Relaxed crystal structures

EuGa2Se4 (Cccm), relaxed in r2SCAN:
{"group": "Cccm", "cell": {"a": 6.295, "b": 10.839, "c": 10.896}, "sites": [["Eu", "4a", 0, 0, 0.25], ["Ga", "8l", 0.0015, 0.2617, 0], ["Se", "8k", 0.25, 0.25, 0.1696], ["Se", "8l", 0.2324, 0.9191, 0]]}

EuGaAlS4 (Ama2), relaxed in r2SCAN:
{"group": "Ama2", "cell": {"a": 10.437, "b": 10.392, "c": 5.979}, "sites": [["Eu", "4a", 0, 0, 0], ["Ga", "4b", 0.25, 0.2613, 0.0029], ["Al", "4b", 0.25, 0.2367, 0.5004], ["S", "8c", 0.0852, 0.2481, 0.2544], ["S", "4b", 0.25, 0.0841, 0.7664], ["S", "4b", 0.25, 0.4127, 0.7307]]}

EuGaBS4 (Ama2), relaxed in r2SCAN:
{"group": "Ama2", "cell": {"a": 10.233, "b": 10.157, "c": 5.666}, "sites": [["Eu", "4a", 0, 0, 0], ["Ga", "4b", 0.25, 0.2569, 0.0167], ["B", "4b", 0.25, 0.2361, 0.514], ["S", "8c", 0.0972, 0.2371, 0.3055], ["S", "4b", 0.25, 0.0914, 0.7374], ["S", "4b", 0.25, 0.3967, 0.7086]]}

LiEuGaS3 (Cmcm), relaxed in r2SCAN:
{"group": "Cmcm", "cell": {"a": 3.855, "b": 13.083, "c": 9.729}, "sites": [["Eu", "4c", 0, 0.7453, 0.25], ["Li", "4a", 0, 0, 0], ["Ga", "4c", 0, 0.464, 0.25], ["S", "4c", 0, 0.0685, 0.25], ["S", "8f", 0, 0.3606, 0.0686]]}

EuGaBS4 (P2), relaxed in r2SCAN:
{"group": "P2", "cell": {"a": 4.75, "b": 4.895, "c": 6.758, "beta": 113.12}, "sites": [["Eu", "1b", 0, 0.278, 0.5], ["B", "1a", 0, 0.0206, 0], ["Ga", "1c", 0.5, 0.5464, 0], ["S", "2e", 0.3323, 0.2499, 0.197], ["S", "2e", 0.9039, 0.8075, 0.2081]]}

EuGaBS4 (I222), relaxed in r2SCAN:
{"group": "I222", "cell": {"a": 7.291, "b": 7.147, "c": 5.647}, "sites": [["Eu", "2a", 0, 0, 0], ["Ga", "2d", 0, 0.5, 0], ["B", "2b", 0.5, 0, 0], ["S", "8k", 0.1495, 0.3433, 0.291]]}

LiEuGaS3 (C2/m), relaxed in r2SCAN:
{"group": "C2/m", "cell": {"a": 12.477, "b": 8.944, "c": 5.944, "beta": 96.29}, "sites": [["Eu", "4i", 0.7435, 0, 0.0698], ["Ga", "4g", 0, 0.1705, 0], ["Li", "4h", 0, 0.1703, 0.5], ["S", "4i", 0.0976, 0, 0.2524], ["S", "8j", 0.8804, 0.2741, 0.202]]}

NaEuGaS3 (C2/m), relaxed in r2SCAN:
{"group": "C2/m", "cell": {"a": 7.059, "b": 12.213, "c": 6.989, "beta": 107.97}, "sites": [["Na", "4g", 0, 0.2184, 0], ["Eu", "4h", 0, 0.3384, 0.5], ["Ga", "4i", 0.1292, 0, 0.8371], ["S", "4i", 0.2141, 0, 0.1968], ["S", "8j", 0.2253, 0.1578, 0.7337]]}
